Relaxed structures from a DFT study of these cases:
- a 2-atom Co cluster on Ru(0001), with a quarter layer of O in hcp hollows (2×2)
- a single Co adatom on Ru(0001), with a quarter layer of O in hcp hollows (2×2)
- a 3-atom Co cluster on Ru(0001), with a quarter layer of O in hcp hollows (2×2)
- a 4-atom Co cluster on Ru(0001), with a quarter layer of O in hcp hollows (2×2)
- a 5-atom Co cluster on Ru(0001), with a quarter layer of O in hcp hollows (2×2)
- a 6-atom Co cluster on Ru(0001), with a quarter layer of O in hcp hollows (2×2)

They can include metastable forms and reference structures, such as a clean host or a free molecule. Learned potentials proposed many of the starting structures, and made any amorphous part.

A slab (Co6O4Ru64, net moment 15.1 μB), relaxed in r2SCAN+rVV10 with the first 32 atoms held:
74
Lattice="10.788 0 0 -5.394 9.3427 0 0 0 26" pbc="T T F"
Ru -0.004 1.56 2
Ru 2.693 1.56 2
Ru 5.39 1.56 2
Ru 8.087 1.56 2
Ru -1.353 3.896 2
Ru 1.344 3.896 2
Ru 4.041 3.896 2
Ru 6.738 3.896 2
Ru -2.701 6.231 2
Ru -0.004 6.231 2
Ru 2.693 6.231 2
Ru 5.39 6.231 2
Ru -4.05 8.567 2
Ru -1.353 8.567 2
Ru 1.344 8.567 2
Ru 4.041 8.567 2
Ru 1.344 0.781 4.126
Ru 4.041 0.781 4.126
Ru 6.738 0.781 4.126
Ru 9.435 0.781 4.126
Ru -0.004 3.117 4.126
Ru 2.693 3.117 4.126
Ru 5.39 3.117 4.126
Ru 8.087 3.117 4.126
Ru -1.353 5.453 4.126
Ru 1.344 5.453 4.126
Ru 4.041 5.453 4.126
Ru 6.738 5.453 4.126
Ru -2.701 7.788 4.126
Ru -0.004 7.788 4.126
Ru 2.693 7.788 4.126
Ru 5.39 7.788 4.126
Ru -0.004 1.571 6.222
Ru 5.39 1.559 6.211
Ru 4.065 3.898 6.247
Ru -2.703 6.224 6.232
Ru 2.692 6.222 6.225
Ru 5.388 6.193 6.241
Ru -4.025 8.581 6.232
Ru 4.018 8.58 6.232
Ru 2.707 1.538 6.25
Ru 8.073 1.537 6.255
Ru -1.329 3.912 6.258
Ru 1.322 3.913 6.258
Ru 6.717 3.899 6.252
Ru -0.003 6.207 6.264
Ru -1.361 8.588 6.258
Ru 1.357 8.588 6.26
Ru 2.693 3.117 8.259
Ru 8.092 3.118 8.261
Ru -0.003 7.785 8.277
Ru 5.396 7.775 8.28
Ru 3.974 0.735 8.411
Ru 6.814 0.731 8.415
Ru 1.416 0.776 8.374
Ru 9.363 0.778 8.383
Ru -0.004 3.227 8.361
Ru 5.391 3.202 8.364
Ru -1.278 5.412 8.375
Ru 1.267 5.411 8.373
Ru 4.107 5.385 8.382
Ru 6.664 5.388 8.388
Ru -2.676 7.847 8.376
Ru 2.669 7.845 8.393
O 5.393 1.602 9.531
O -0.006 1.66 9.609
O -2.711 6.146 9.655
O 2.689 6.132 9.653
Co 4.188 7.12 10.406
Co 5.398 9.197 10.37
Co 6.611 7.14 10.466
Co -2.969 9.203 10.472
Co 3.009 9.174 10.472
Co 5.266 8.011 12.219

A slab (Co6O4Ru64, net moment 16.3 μB), relaxed in r2SCAN+rVV10 with the first 32 atoms held:
74
Lattice="10.788 0 0 -5.394 9.3427 0 0 0 26" pbc="T T F"
Ru -0.004 1.56 2
Ru 2.693 1.56 2
Ru 5.39 1.56 2
Ru 8.087 1.56 2
Ru -1.353 3.896 2
Ru 1.344 3.896 2
Ru 4.041 3.896 2
Ru 6.738 3.896 2
Ru -2.701 6.231 2
Ru -0.004 6.231 2
Ru 2.693 6.231 2
Ru 5.39 6.231 2
Ru -4.05 8.567 2
Ru -1.353 8.567 2
Ru 1.344 8.567 2
Ru 4.041 8.567 2
Ru 1.344 0.781 4.126
Ru 4.041 0.781 4.126
Ru 6.738 0.781 4.126
Ru 9.435 0.781 4.126
Ru -0.004 3.117 4.126
Ru 2.693 3.117 4.126
Ru 5.39 3.117 4.126
Ru 8.087 3.117 4.126
Ru -1.353 5.453 4.126
Ru 1.344 5.453 4.126
Ru 4.041 5.453 4.126
Ru 6.738 5.453 4.126
Ru -2.701 7.788 4.126
Ru -0.004 7.788 4.126
Ru 2.693 7.788 4.126
Ru 5.39 7.788 4.126
Ru -0.005 1.564 6.218
Ru 5.39 1.558 6.224
Ru 1.324 3.87 6.242
Ru 4.057 3.875 6.239
Ru -2.706 6.231 6.219
Ru 2.691 6.243 6.225
Ru 5.415 6.223 6.236
Ru 1.345 8.586 6.241
Ru 4.032 8.584 6.244
Ru 2.689 1.548 6.275
Ru 8.084 1.539 6.268
Ru -1.334 3.901 6.264
Ru 6.722 3.902 6.269
Ru -0.031 6.231 6.251
Ru -4.037 8.573 6.276
Ru -1.366 8.569 6.28
Ru 2.685 3.138 8.341
Ru 8.093 3.127 8.278
Ru 1.327 5.434 8.277
Ru 4.065 5.45 8.282
Ru 0.023 7.787 8.31
Ru 2.659 7.826 8.332
Ru 5.377 7.792 8.325
Ru 1.423 0.742 8.396
Ru 3.961 0.731 8.384
Ru 6.818 0.739 8.371
Ru 9.375 0.77 8.391
Ru -0.009 3.179 8.421
Ru 5.409 3.169 8.384
Ru -1.323 5.421 8.397
Ru 6.713 5.41 8.4
Ru -2.704 7.875 8.398
O 5.404 1.504 9.528
O -0.002 1.544 9.58
O -2.707 6.254 9.599
Co 4.019 4.063 10.294
Co 0.114 6.23 10.303
Co 5.176 6.279 10.305
Co 3.987 8.325 10.309
Co 1.545 4.128 10.404
Co 2.813 6.241 10.387
O 1.389 5.657 11.502

A slab (Co6O4Ru64, net moment 15.3 μB), relaxed in r2SCAN+rVV10 with the first 32 atoms held:
74
Lattice="10.788 0 0 -5.394 9.3427 0 0 0 26" pbc="T T F"
Ru -0.004 1.56 2
Ru 2.693 1.56 2
Ru 5.39 1.56 2
Ru 8.087 1.56 2
Ru -1.353 3.896 2
Ru 1.344 3.896 2
Ru 4.041 3.896 2
Ru 6.738 3.896 2
Ru -2.701 6.231 2
Ru -0.004 6.231 2
Ru 2.693 6.231 2
Ru 5.39 6.231 2
Ru -4.05 8.567 2
Ru -1.353 8.567 2
Ru 1.344 8.567 2
Ru 4.041 8.567 2
Ru 1.344 0.781 4.126
Ru 4.041 0.781 4.126
Ru 6.738 0.781 4.126
Ru 9.435 0.781 4.126
Ru -0.004 3.117 4.126
Ru 2.693 3.117 4.126
Ru 5.39 3.117 4.126
Ru 8.087 3.117 4.126
Ru -1.353 5.453 4.126
Ru 1.344 5.453 4.126
Ru 4.041 5.453 4.126
Ru 6.738 5.453 4.126
Ru -2.701 7.788 4.126
Ru -0.004 7.788 4.126
Ru 2.693 7.788 4.126
Ru 5.39 7.788 4.126
Ru -0.005 1.56 6.2
Ru 5.39 1.567 6.231
Ru -2.707 6.228 6.231
Ru -0.004 6.2 6.231
Ru 2.699 6.228 6.231
Ru -1.379 8.583 6.231
Ru 1.37 8.581 6.231
Ru 2.682 1.538 6.254
Ru 8.097 1.538 6.255
Ru -1.328 3.897 6.255
Ru 1.32 3.897 6.254
Ru 4.065 3.909 6.257
Ru 6.714 3.909 6.257
Ru 5.39 6.203 6.257
Ru -4.037 8.587 6.255
Ru 4.027 8.587 6.255
Ru 2.694 3.118 8.267
Ru 8.085 3.117 8.268
Ru -0.008 7.787 8.294
Ru 5.389 7.787 8.268
Ru 1.405 0.746 8.409
Ru 9.373 0.746 8.41
Ru 3.969 0.776 8.381
Ru 6.81 0.777 8.382
Ru -0.004 3.188 8.409
Ru 5.39 3.214 8.372
Ru -1.311 5.393 8.379
Ru 1.304 5.392 8.382
Ru 4.125 5.404 8.372
Ru 6.655 5.404 8.371
Ru -2.732 7.855 8.379
Ru 2.725 7.853 8.382
O -0.005 1.56 9.57
O 5.389 1.64 9.641
O -2.766 6.194 9.638
O 2.763 6.191 9.642
Co -0.003 4.947 10.45
Co -1.174 7.113 10.412
Co 1.159 7.113 10.392
Co -0.008 9.134 10.396
Co -2.466 9.21 10.45
Co 2.448 9.204 10.45

A slab (Co6O4Ru64, net moment 15.3 μB), relaxed in r2SCAN+rVV10 with the first 32 atoms held:
74
Lattice="10.788 0 0 -5.394 9.3427 0 0 0 26" pbc="T T F"
Ru -0.004 1.56 2
Ru 2.693 1.56 2
Ru 5.39 1.56 2
Ru 8.087 1.56 2
Ru -1.353 3.896 2
Ru 1.344 3.896 2
Ru 4.041 3.896 2
Ru 6.738 3.896 2
Ru -2.701 6.231 2
Ru -0.004 6.231 2
Ru 2.693 6.231 2
Ru 5.39 6.231 2
Ru -4.05 8.567 2
Ru -1.353 8.567 2
Ru 1.344 8.567 2
Ru 4.041 8.567 2
Ru 1.344 0.781 4.126
Ru 4.041 0.781 4.126
Ru 6.738 0.781 4.126
Ru 9.435 0.781 4.126
Ru -0.004 3.117 4.126
Ru 2.693 3.117 4.126
Ru 5.39 3.117 4.126
Ru 8.087 3.117 4.126
Ru -1.353 5.453 4.126
Ru 1.344 5.453 4.126
Ru 4.041 5.453 4.126
Ru 6.738 5.453 4.126
Ru -2.701 7.788 4.126
Ru -0.004 7.788 4.126
Ru 2.693 7.788 4.126
Ru 5.39 7.788 4.126
Ru 2.689 1.544 6.241
Ru -0.011 1.563 6.212
Ru 5.391 1.569 6.225
Ru 4.066 3.913 6.242
Ru -2.698 6.224 6.224
Ru 2.691 6.222 6.236
Ru -4.046 8.559 6.237
Ru -1.382 8.582 6.232
Ru 1.367 8.578 6.233
Ru 8.097 1.538 6.256
Ru -1.336 3.9 6.253
Ru 1.323 3.902 6.255
Ru 6.717 3.91 6.261
Ru -0.005 6.199 6.255
Ru 5.39 6.209 6.267
Ru 4.026 8.587 6.255
Ru 2.685 3.116 8.283
Ru 8.088 3.116 8.265
Ru -0.03 7.786 8.301
Ru 5.381 7.789 8.274
Ru 1.374 0.709 8.36
Ru 9.365 0.736 8.416
Ru 3.969 0.771 8.368
Ru 6.807 0.772 8.373
Ru -0.011 3.211 8.384
Ru 5.382 3.231 8.36
Ru -1.288 5.397 8.384
Ru 1.275 5.39 8.394
Ru 4.111 5.404 8.378
Ru 6.659 5.412 8.382
Ru 2.721 7.848 8.374
Ru -2.729 7.853 8.377
O -0.014 1.621 9.629
O 5.412 1.644 9.592
O -2.698 6.171 9.647
O 2.682 6.156 9.652
Co 2.887 0.044 10.444
Co 1.785 2.109 10.383
Co 1.19 7.196 10.394
Co -1.232 7.257 10.415
Co 2.498 9.246 10.437
Co 0.009 9.195 10.459

A slab (Co6O4Ru64, net moment 15.4 μB), relaxed in r2SCAN+rVV10 with the first 32 atoms held:
74
Lattice="10.788 0 0 -5.394 9.3427 0 0 0 26" pbc="T T F"
Ru -0.004 1.56 2
Ru 2.693 1.56 2
Ru 5.39 1.56 2
Ru 8.087 1.56 2
Ru -1.353 3.896 2
Ru 1.344 3.896 2
Ru 4.041 3.896 2
Ru 6.738 3.896 2
Ru -2.701 6.231 2
Ru -0.004 6.231 2
Ru 2.693 6.231 2
Ru 5.39 6.231 2
Ru -4.05 8.567 2
Ru -1.353 8.567 2
Ru 1.344 8.567 2
Ru 4.041 8.567 2
Ru 1.344 0.781 4.126
Ru 4.041 0.781 4.126
Ru 6.738 0.781 4.126
Ru 9.435 0.781 4.126
Ru -0.004 3.117 4.126
Ru 2.693 3.117 4.126
Ru 5.39 3.117 4.126
Ru 8.087 3.117 4.126
Ru -1.353 5.453 4.126
Ru 1.344 5.453 4.126
Ru 4.041 5.453 4.126
Ru 6.738 5.453 4.126
Ru -2.701 7.788 4.126
Ru -0.004 7.788 4.126
Ru 2.693 7.788 4.126
Ru 5.39 7.788 4.126
Ru 8.096 1.544 6.245
Ru -0.011 1.569 6.219
Ru 2.686 1.578 6.205
Ru 5.412 1.563 6.226
Ru 6.734 3.91 6.247
Ru -2.708 6.226 6.225
Ru 2.698 6.232 6.235
Ru -1.377 8.542 6.208
Ru -4.04 8.57 6.247
Ru -1.332 3.9 6.265
Ru 1.333 3.903 6.254
Ru 4.055 3.909 6.273
Ru -0.002 6.21 6.268
Ru 5.39 6.198 6.256
Ru 1.372 8.578 6.255
Ru 4.025 8.58 6.268
Ru 3.98 0.769 8.234
Ru 1.409 0.791 8.339
Ru 2.732 3.086 8.31
Ru 8.081 3.114 8.257
Ru -0.004 7.82 8.316
Ru 5.385 7.786 8.301
Ru 9.352 0.73 8.379
Ru 6.758 0.809 8.375
Ru 5.413 3.107 8.37
Ru 0.013 3.212 8.381
Ru -1.278 5.393 8.387
Ru 1.284 5.39 8.4
Ru 4.126 5.426 8.394
Ru 6.652 5.419 8.372
Ru -2.76 7.848 8.399
Ru 2.705 7.877 8.395
O -0.073 1.566 9.599
O -2.688 6.125 9.638
O 2.672 6.24 9.645
O 5.975 1.822 10.139
Co 4.052 2.136 10.312
Co 2.911 0.015 10.4
Co 5.319 0.022 10.382
Co 1.133 7.226 10.426
Co -1.249 7.251 10.411
Co -4.865 9.118 10.386

A slab (Co6O4Ru64, net moment 11.5 μB), relaxed in RPBE with the first 32 atoms held:
74
Lattice="10.788 0 0 -5.394 9.3427 0 0 0 26" pbc="T T F"
Ru -0.004 1.56 2
Ru 2.693 1.56 2
Ru 5.39 1.56 2
Ru 8.087 1.56 2
Ru -1.353 3.896 2
Ru 1.344 3.896 2
Ru 4.041 3.896 2
Ru 6.738 3.896 2
Ru -2.701 6.231 2
Ru -0.004 6.231 2
Ru 2.693 6.231 2
Ru 5.39 6.231 2
Ru -4.05 8.567 2
Ru -1.353 8.567 2
Ru 1.344 8.567 2
Ru 4.041 8.567 2
Ru 1.344 0.781 4.126
Ru 4.041 0.781 4.126
Ru 6.738 0.781 4.126
Ru 9.435 0.781 4.126
Ru -0.004 3.117 4.126
Ru 2.693 3.117 4.126
Ru 5.39 3.117 4.126
Ru 8.087 3.117 4.126
Ru -1.353 5.453 4.126
Ru 1.344 5.453 4.126
Ru 4.041 5.453 4.126
Ru 6.738 5.453 4.126
Ru -2.701 7.788 4.126
Ru -0.004 7.788 4.126
Ru 2.693 7.788 4.126
Ru 5.39 7.788 4.126
Ru -0.004 1.56 6.242
Ru 2.684 1.54 6.313
Ru 8.096 1.54 6.313
Ru 5.39 1.567 6.258
Ru -1.331 3.898 6.313
Ru 1.323 3.898 6.313
Ru 4.057 3.905 6.303
Ru 6.722 3.905 6.303
Ru -2.707 6.228 6.259
Ru -0.004 6.208 6.292
Ru 2.699 6.228 6.259
Ru 5.39 6.213 6.303
Ru -4.037 8.585 6.313
Ru -1.372 8.578 6.292
Ru 1.364 8.578 6.292
Ru 4.029 8.585 6.313
Ru 2.696 3.119 8.358
Ru 8.083 3.119 8.358
Ru 5.39 3.198 8.44
Ru 4.111 5.412 8.44
Ru 6.668 5.412 8.44
Ru -0.004 7.788 8.406
Ru 5.389 7.784 8.358
Ru 1.398 0.75 8.516
Ru 3.977 0.778 8.495
Ru 6.802 0.779 8.495
Ru 9.381 0.75 8.516
Ru -0.004 3.179 8.516
Ru -1.318 5.399 8.494
Ru 1.31 5.398 8.495
Ru -2.731 7.846 8.494
Ru 2.723 7.845 8.496
O -0.004 1.56 9.735
O 5.389 1.674 9.793
O -2.799 6.175 9.793
O 2.792 6.174 9.794
Co -1.186 7.106 10.548
Co 1.177 7.105 10.547
Co -0.005 9.153 10.547
Co -0.005 4.967 10.559
Co -2.448 9.199 10.559
Co 2.437 9.198 10.56

A slab (Co6O4Ru64, net moment 11.9 μB), relaxed in RPBE with the first 32 atoms held:
74
Lattice="10.788 0 0 -5.394 9.3427 0 0 0 26" pbc="T T F"
Ru -0.004 1.56 2
Ru 2.693 1.56 2
Ru 5.39 1.56 2
Ru 8.087 1.56 2
Ru -1.353 3.896 2
Ru 1.344 3.896 2
Ru 4.041 3.896 2
Ru 6.738 3.896 2
Ru -2.701 6.231 2
Ru -0.004 6.231 2
Ru 2.693 6.231 2
Ru 5.39 6.231 2
Ru -4.05 8.567 2
Ru -1.353 8.567 2
Ru 1.344 8.567 2
Ru 4.041 8.567 2
Ru 1.344 0.781 4.126
Ru 4.041 0.781 4.126
Ru 6.738 0.781 4.126
Ru 9.435 0.781 4.126
Ru -0.004 3.117 4.126
Ru 2.693 3.117 4.126
Ru 5.39 3.117 4.126
Ru 8.087 3.117 4.126
Ru -1.353 5.453 4.126
Ru 1.344 5.453 4.126
Ru 4.041 5.453 4.126
Ru 6.738 5.453 4.126
Ru -2.701 7.788 4.126
Ru -0.004 7.788 4.126
Ru 2.693 7.788 4.126
Ru 5.39 7.788 4.126
Ru -0.004 1.561 6.248
Ru 2.683 1.54 6.309
Ru 8.097 1.54 6.309
Ru 5.39 1.57 6.257
Ru -1.332 3.898 6.304
Ru 1.323 3.898 6.304
Ru 4.059 3.909 6.304
Ru 6.721 3.909 6.304
Ru -2.701 6.223 6.265
Ru -0.004 6.207 6.304
Ru 2.693 6.223 6.265
Ru 5.39 6.215 6.311
Ru -4.041 8.585 6.315
Ru -1.369 8.577 6.291
Ru 1.36 8.577 6.292
Ru 4.033 8.585 6.315
Ru 8.084 3.121 8.35
Ru 2.696 3.121 8.35
Ru 5.39 3.207 8.438
Ru -0.004 7.781 8.392
Ru 5.39 7.783 8.37
Ru 1.41 0.737 8.523
Ru 9.369 0.737 8.522
Ru 3.981 0.777 8.49
Ru 6.798 0.777 8.49
Ru -0.004 3.19 8.461
Ru -1.297 5.398 8.479
Ru 1.288 5.399 8.48
Ru 4.1 5.421 8.454
Ru 6.68 5.422 8.454
Ru -2.724 7.831 8.485
Ru 2.715 7.831 8.486
O -0.004 1.609 9.691
O 5.391 1.697 9.777
O -2.698 6.099 9.834
O 2.69 6.103 9.832
Co -0.004 9.241 10.546
Co -1.256 7.141 10.594
Co 1.246 7.143 10.597
Co -2.447 9.197 10.579
Co 2.441 9.199 10.576
Co -0.019 7.93 12.341
